Relaxed structures from a DFT study of these cases:
- an O vacancy with added F near the interface of amorphous HfO2 on amorphous In3GaZn2O8
- an O vacancy near the interface of amorphous HfO2 on amorphous In3GaZn2O8

They can include metastable forms and reference structures, such as a clean host or a free molecule. Learned potentials proposed many of the starting structures, and made any amorphous part.

A periodic cell (FGa10Hf40In30O160Zn20, net moment 1 μB), relaxed in HSE06:
261
Lattice="11 0 0 0 11 0 0 0 26.6804" pbc="T T T"
O 4.348 5.786 0.318
In 1.72 9.25 0.257
O 5.056 0.055 0.507
O 3.474 8.292 0.706
Ga 0.84 4.082 0.764
O 10.517 5.408 0.907
In 9.66 1.815 0.965
Zn 5.114 1.91 1.101
O 0.392 7.816 1.138
O 7.032 5.301 1.42
Zn 6.9 7.377 1.409
O 7.426 9.69 1.471
O 8.85 7.362 1.575
In 1.971 0.974 1.844
In 9.624 9.403 1.793
O 0.639 2.588 1.929
In 4.899 9.531 1.923
O 0.72 10.258 1.885
O 1.944 5.102 1.953
In 3.658 6.542 2.095
Zn 7.236 0.418 2.336
In 8.905 5.261 2.327
O 3.593 2.202 2.425
Ga 0.734 6.481 2.416
O 9.251 0.405 2.498
O 6.484 2.3 2.505
Zn 5.959 4.144 2.489
O 9.211 3.21 2.744
O 5.38 7.639 2.74
O 3.157 10.455 2.841
Zn 3.022 3.846 3.298
O 2.117 7.394 3.274
O 4.607 5.061 3.439
O 10.482 5.969 3.648
In 1.579 9.314 3.639
O 5.775 10.716 3.552
Zn 4.217 0.867 3.83
O 10.268 9.082 3.883
Zn 7.828 2.454 3.959
In 0.015 3.344 4.033
O 7.867 5.611 4.208
O 0.588 1.29 4.41
In 9.927 0.069 4.566
In 9.194 7.373 4.622
O 1.82 4.113 4.739
In 5.722 6.597 4.661
O 8.002 0.667 4.934
O 7.254 8.089 4.863
In 6.609 9.921 5.324
O 3.456 1.363 5.482
O 6.987 3.088 5.628
O 9.687 3.583 5.6
O 3.836 6.949 5.666
O 1.944 9.591 5.658
Ga 8.028 4.646 5.826
In 1.525 0.902 6.259
In 2.521 5.362 6.272
O 6.297 5.504 6.337
O 4.729 9.736 6.3
O 9.857 7.824 6.519
Ga 3.325 8.482 6.555
O 10.617 10.801 6.604
Zn 5.443 3.606 6.833
Zn 0.396 8.948 6.806
Ga 4.275 0.442 6.851
In 7.563 1.438 6.888
O 7.411 10.375 7.215
O 5.549 1.598 7.426
O 8.75 5.25 7.448
O 1.785 7.624 7.423
O 3.822 4.336 7.495
In 10.447 3.791 7.637
O 0.95 5.138 7.556
O 2.795 0.311 7.912
O 0.748 2.05 7.921
Ga 9.094 6.988 7.925
O 8.989 2.242 8.079
Zn 6.4 5.99 8.162
In 10.223 0.528 8.549
O 3.506 8.311 8.543
O 7.518 7.543 8.743
O 6.323 3.974 8.814
F 0.662 9.791 8.913
Zn 1.25 6.462 8.966
In 7.079 9.676 9.111
O 10.325 6.954 9.307
Zn 5.468 1.362 9.435
Zn 2.038 2.008 9.379
In 4.298 4.412 9.542
In 2.877 10.015 9.565
O 9.186 9.919 9.673
O 5.046 10.455 9.674
O 7.332 1.079 9.774
In 7.982 3.284 9.799
O 9.96 4.159 9.808
O 5.328 6.3 9.799
O 3.957 2.418 9.889
O 2.634 5.658 10.191
Ga 10.451 8.657 10.391
O 10.413 1.154 10.51
In 3.746 7.339 10.625
O 1.236 7.968 10.735
O 2.262 0.51 10.781
Ga 9.722 5.822 10.798
In 6.954 7.017 11.049
O 1.618 3.007 11.142
O 6.657 9.051 11.135
O 7.943 5.219 11.193
In 8.581 0.526 11.322
O 9.123 7.594 11.387
O 3.568 9.135 11.546
In 10.599 3.003 11.614
Ga 5.201 10.115 11.625
O 8.49 2.652 11.803
Zn 0.724 0.331 11.88
In 3.548 1.93 11.943
O 4.011 4.066 12.084
In 2.017 4.818 12.076
O 10.752 9.653 12.12
O 10.843 5.203 12.158
O 5.418 0.9 12.266
O 5.242 6.792 12.469
In 1.309 8.286 12.804
Zn 8.06 4.184 12.948
O 8.034 10.63 13.051
O 10.793 1.478 13.163
Ga 4.951 5.13 13.216
In 9.082 8.741 13.157
O 2.229 6.453 13.412
O 2.607 0.992 13.563
O 5.2 9.844 13.661
O 6.369 4.137 13.772
O 1.211 3.869 13.918
O 10.651 7.512 13.923
Zn 5.783 7.995 13.967
O 7.643 7.638 14.051
Hf 6.344 0.424 14.233
Zn 3.365 10.357 14.347
O 9.249 4.591 14.412
Hf 0.054 5.596 14.378
O 2.24 8.761 14.649
Zn 9.788 0.714 14.749
Hf 1.185 2.015 14.69
O 4.31 5.318 14.967
O 5.204 1.945 15.093
O 8.057 0.465 15.396
Hf 3.08 6.96 15.369
O 0.481 10.926 15.388
Zn 8.29 6.707 15.561
O 10.446 2.419 15.691
O 4.845 7.976 15.676
Hf 5.811 3.923 15.75
O 1.502 5.811 15.928
O 2.457 2.393 16.228
O 10.02 5.964 16.247
O 5.826 10.77 16.169
O 3.1 10.738 16.294
O 7.487 2.832 16.364
Hf 9.27 3.879 16.424
O 6.932 5.469 16.382
Hf 1.364 9.737 16.69
Hf 4.323 1.24 16.841
O 7.63 7.958 17.044
Hf 5.788 8.936 17.186
Hf 7.773 0.951 17.324
O 4.666 3.416 17.328
O 2.442 7.837 17.265
O 10.773 8.308 17.391
O 0.109 4.116 17.622
Hf 0.618 6.435 17.675
O 9.455 10.711 17.668
Hf 1.99 3.339 17.906
O 8.623 4.675 18.204
O 5.929 1.292 18.313
O 9.22 2.096 18.262
Hf 7.074 6.034 18.345
Hf 9.017 8.834 18.341
O 5.295 7.405 18.428
O 4.482 9.904 18.523
O 7.201 10.045 18.51
O 1.275 10.688 18.477
O 3.35 1.921 18.674
O 2.167 5.184 18.74
O 0.886 2.148 19.128
Hf 10.471 0.584 19.233
O 5.968 4.832 19.33
Hf 5.23 3.019 19.439
Hf 10.028 3.696 19.441
Hf 3.617 8.165 19.406
O 10.674 5.896 19.519
O 8.338 7.211 19.493
O 1.499 7.737 19.758
O 10.006 9.512 19.997
Hf 5.88 10.709 20.022
Hf 2.485 0.702 20.084
O 6.813 2.462 20.508
Hf 1.523 5.796 20.649
O 4.504 1.054 20.713
O 9.817 1.96 20.709
O 8.694 4.53 20.728
O 3.621 6.58 20.666
O 2.707 9.738 20.744
O 5.056 9.04 20.902
O 0.628 0.209 21.003
O 0.467 4.012 21.042
Hf 9.295 6.366 21.141
O 4.296 3.708 21.15
Hf 0.699 9.097 21.191
O 7.304 10.643 21.379
O 2.294 1.947 21.713
O 0.103 7 21.887
Hf 7.478 3.503 21.997
Hf 0.309 2.166 22.076
O 8.039 7.63 22.1
Hf 4.395 5.511 22.232
O 6.412 5.228 22.393
O 2.256 5.649 22.542
Hf 4.151 2.169 22.644
Hf 3.896 9.159 22.598
Hf 8.207 9.544 22.666
O 1.958 8.584 22.825
O 10.223 9.416 22.797
O 4.213 0.056 23.109
O 8.865 5.381 23.08
O 6.192 2.376 23.257
O 8.895 2.637 23.275
O 4.789 7.392 23.271
O 4.038 4.069 23.636
O 0.594 0.695 23.714
O 0.424 3.267 23.817
Hf 7.277 6.602 23.805
Hf 1.351 6.885 23.823
O 8.628 10.931 24.242
O 7.29 8.661 24.27
O 3.209 1.845 24.546
Hf 9.721 4.232 24.554
Hf 7.544 1.721 24.672
Hf 10.517 10.265 24.686
O 3.76 9.228 24.841
O 6.154 0.206 24.925
O 10.94 5.928 24.909
O 5.769 5.83 24.999
O 2.813 6.329 25.046
Hf 4.146 0.144 25.247
Hf 1.171 1.923 25.246
O 0.593 8.52 25.244
O 8.042 3.529 25.479
O 8.427 6.271 25.485
Hf 3.85 4.352 25.603
Hf 4.497 7.412 25.583
Hf 7.309 9.918 26.079
O 10.863 0.587 26.189
O 10.604 3.135 26.216
O 9.307 9.171 26.221
O 2.171 3.515 26.287
Zn 6.748 4.688 26.302
O 5.275 3.19 26.366
Hf 10.035 7.125 26.365
O 2.389 0.304 26.472
O 7.974 0.979 26.619
O 6.043 8.331 26.564

A periodic cell (Ga10Hf40In30O160Zn20), relaxed in r2SCAN:
260
Lattice="11 0 0 0 11 0 0 0 26.6804" pbc="T T T"
In 1.669 9.246 0.247
O 4.307 5.747 0.339
O 5.006 0.048 0.498
Ga 0.783 4.096 0.745
O 3.422 8.268 0.711
O 10.437 5.391 0.926
In 9.586 1.845 0.971
Zn 5.027 1.906 1.092
O 0.362 7.782 1.132
Zn 6.839 7.402 1.444
O 6.95 5.313 1.454
O 7.335 9.68 1.476
O 8.787 7.347 1.579
In 9.519 9.402 1.788
O 0.604 10.245 1.847
In 1.835 0.973 1.89
O 0.529 2.621 1.918
In 4.812 9.524 1.923
O 1.892 5.079 1.963
In 3.598 6.531 2.113
Zn 7.152 0.468 2.255
O 3.508 2.186 2.394
In 8.819 5.266 2.382
Ga 0.674 6.459 2.423
O 9.148 0.417 2.484
O 6.376 2.321 2.533
Zn 5.855 4.154 2.489
O 9.086 3.206 2.824
O 5.312 7.63 2.77
O 3.047 10.436 2.847
Zn 2.954 3.815 3.265
O 2.053 7.362 3.311
O 4.533 5.05 3.514
O 5.686 10.761 3.491
In 1.429 9.283 3.611
O 10.432 5.94 3.666
Zn 4.116 0.862 3.818
O 10.158 9.084 3.866
Zn 7.655 2.488 4.041
In 10.924 3.383 4.034
O 0.521 1.296 4.293
O 7.811 5.594 4.328
In 9.816 0.099 4.53
O 1.794 4.014 4.748
In 5.717 6.578 4.7
In 9.16 7.376 4.682
O 7.208 8.115 4.792
O 7.898 0.721 4.967
In 6.502 9.947 5.24
O 3.34 1.374 5.459
O 1.718 9.547 5.626
O 9.76 3.792 5.703
O 3.759 6.956 5.745
O 7.027 3.134 5.795
Ga 8.032 4.695 6.006
In 1.414 0.897 6.179
In 2.625 5.222 6.21
O 4.574 9.732 6.213
O 6.29 5.653 6.523
Ga 3.149 8.548 6.453
O 10.498 10.953 6.547
O 9.88 7.73 6.575
Ga 4.132 0.427 6.83
In 7.549 1.307 7.03
Zn 5.521 3.585 6.969
Zn 0.234 9.068 7.09
O 7.281 10.209 7.133
O 5.485 1.478 7.346
O 3.878 4.296 7.546
O 1.063 5.421 7.504
In 10.613 3.942 7.657
O 8.714 5.188 7.723
O 2.643 0.203 7.886
O 0.774 2.137 7.901
O 2.027 8.346 7.939
Ga 9.077 7.006 8.028
O 8.963 2.349 8.107
Zn 5.828 6.682 8.061
In 10.214 0.699 8.552
O 7.541 7.642 8.815
O 4.668 8.179 8.755
Zn 1.48 6.667 8.942
In 6.424 9.557 8.923
O 10.515 9.676 8.9
O 6.234 3.39 8.969
Zn 2.102 1.815 9.298
O 10.444 6.901 9.314
Zn 5.578 1.456 9.387
O 7.358 0.499 9.473
In 2.806 9.723 9.502
In 8.099 3.761 9.604
In 4.349 4.317 9.628
O 10.193 4.183 9.817
O 4.757 10.65 9.837
O 3.897 2.328 9.864
O 5.633 5.956 9.92
O 2.788 5.738 10.216
Ga 10.653 8.649 10.376
O 10.176 1.008 10.589
O 1.44 8.09 10.578
O 2.141 0.336 10.678
In 4.153 7.279 10.698
Ga 9.947 5.884 10.812
In 7.166 7.11 10.995
O 6.534 9.064 11.083
O 1.628 2.924 11.159
O 8.177 5.326 11.182
In 8.184 0.713 11.308
O 9.246 7.754 11.337
O 8.393 2.777 11.604
In 10.58 2.936 11.556
O 3.571 9.021 11.701
Ga 5.129 10.138 11.678
Zn 0.657 0.338 11.842
In 3.535 1.836 11.875
In 2.09 4.781 12.047
O 4.08 4.011 12.056
O 10.928 9.597 12.125
O 10.968 5.231 12.184
O 5.56 0.929 12.256
O 5.415 6.766 12.493
In 1.569 8.317 12.738
Zn 8.131 4.226 12.906
O 8.076 10.67 13.045
O 10.805 1.511 13.162
Ga 5.028 5.092 13.184
In 9.255 8.819 13.187
O 2.362 6.448 13.402
O 2.653 0.958 13.548
O 6.454 4.107 13.747
O 5.232 9.862 13.69
O 1.305 3.881 13.938
O 10.811 7.52 13.883
O 7.766 7.697 14.02
Zn 5.888 8.015 13.962
Hf 6.393 0.428 14.264
O 9.321 4.593 14.37
Hf 0.138 5.618 14.375
Zn 3.412 10.354 14.388
Zn 9.823 0.721 14.745
Hf 1.234 2.029 14.668
O 2.314 8.747 14.71
O 4.379 5.291 14.942
O 5.226 1.944 15.085
O 8.111 0.41 15.413
Hf 3.163 6.939 15.371
O 0.508 10.907 15.362
Zn 8.345 6.727 15.537
O 10.494 2.416 15.688
Hf 5.86 3.91 15.727
O 4.93 7.961 15.661
O 1.567 5.821 15.949
O 2.491 2.397 16.223
O 10.06 5.974 16.231
O 5.858 10.776 16.189
O 7.537 2.806 16.326
O 6.995 5.462 16.34
O 3.126 10.751 16.312
Hf 9.305 3.887 16.392
Hf 1.391 9.726 16.671
Hf 4.355 1.249 16.847
O 7.658 7.953 17.024
Hf 5.82 8.934 17.198
Hf 7.801 0.936 17.332
O 4.723 3.422 17.321
O 2.523 7.837 17.317
O 10.813 8.304 17.375
O 0.122 4.117 17.613
Hf 0.652 6.435 17.691
O 9.491 10.697 17.657
Hf 1.997 3.333 17.904
O 8.633 4.655 18.184
O 5.954 1.293 18.317
O 9.233 2.079 18.271
Hf 7.092 6.025 18.319
Hf 9.045 8.822 18.324
O 5.311 7.392 18.42
O 4.499 9.901 18.531
O 7.231 10.035 18.518
O 1.298 10.675 18.47
O 3.367 1.923 18.673
O 2.186 5.171 18.754
O 0.893 2.137 19.121
Hf 10.486 0.568 19.234
O 5.99 4.839 19.337
Hf 5.242 3.026 19.435
Hf 10.029 3.685 19.436
Hf 3.594 8.151 19.354
O 10.667 5.879 19.512
O 8.341 7.199 19.476
O 1.468 7.718 19.739
O 10.009 9.493 19.993
Hf 5.899 10.711 20.034
Hf 2.503 0.682 20.073
O 6.819 2.458 20.508
O 4.512 1.046 20.72
O 9.82 1.945 20.715
O 8.69 4.517 20.723
Hf 1.51 5.783 20.654
O 3.609 6.6 20.666
O 2.715 9.706 20.725
O 5.094 9.056 20.927
O 0.641 0.187 21.003
O 0.467 4 21.042
O 4.28 3.708 21.135
Hf 9.273 6.362 21.139
Hf 0.694 9.082 21.191
O 7.338 10.684 21.378
O 2.289 1.939 21.698
O 0.077 6.99 21.892
Hf 7.47 3.501 22.001
Hf 0.31 2.151 22.077
O 8.007 7.626 22.09
Hf 4.375 5.505 22.219
O 6.386 5.217 22.388
O 2.236 5.647 22.548
Hf 4.13 2.164 22.643
Hf 3.89 9.143 22.582
Hf 8.183 9.54 22.665
O 1.944 8.569 22.823
O 10.196 9.419 22.794
O 4.163 0.046 23.105
O 8.829 5.377 23.079
O 6.161 2.374 23.253
O 8.861 2.624 23.291
O 4.782 7.373 23.281
O 4.008 4.065 23.626
O 0.577 0.681 23.718
O 0.4 3.264 23.811
Hf 7.225 6.6 23.801
Hf 1.313 6.878 23.83
O 7.239 8.659 24.265
O 8.579 10.931 24.26
O 3.178 1.855 24.549
Hf 9.684 4.22 24.55
Hf 7.489 1.722 24.685
Hf 10.472 10.266 24.69
O 6.099 0.199 24.915
O 10.899 5.916 24.92
O 3.72 9.209 24.851
O 5.726 5.802 25.008
O 2.766 6.311 25.058
Hf 4.088 0.135 25.247
O 0.539 8.512 25.235
Hf 1.131 1.915 25.257
O 8.006 3.525 25.502
O 8.367 6.266 25.489
Hf 3.824 4.32 25.599
Hf 4.45 7.387 25.586
Hf 7.239 9.902 26.072
O 10.793 0.598 26.189
O 10.56 3.139 26.201
O 9.244 9.16 26.226
O 5.264 3.156 26.345
O 2.134 3.51 26.297
Zn 6.723 4.7 26.323
Hf 9.981 7.112 26.371
O 2.329 0.309 26.475
O 5.995 8.303 26.562
O 7.885 0.978 26.652
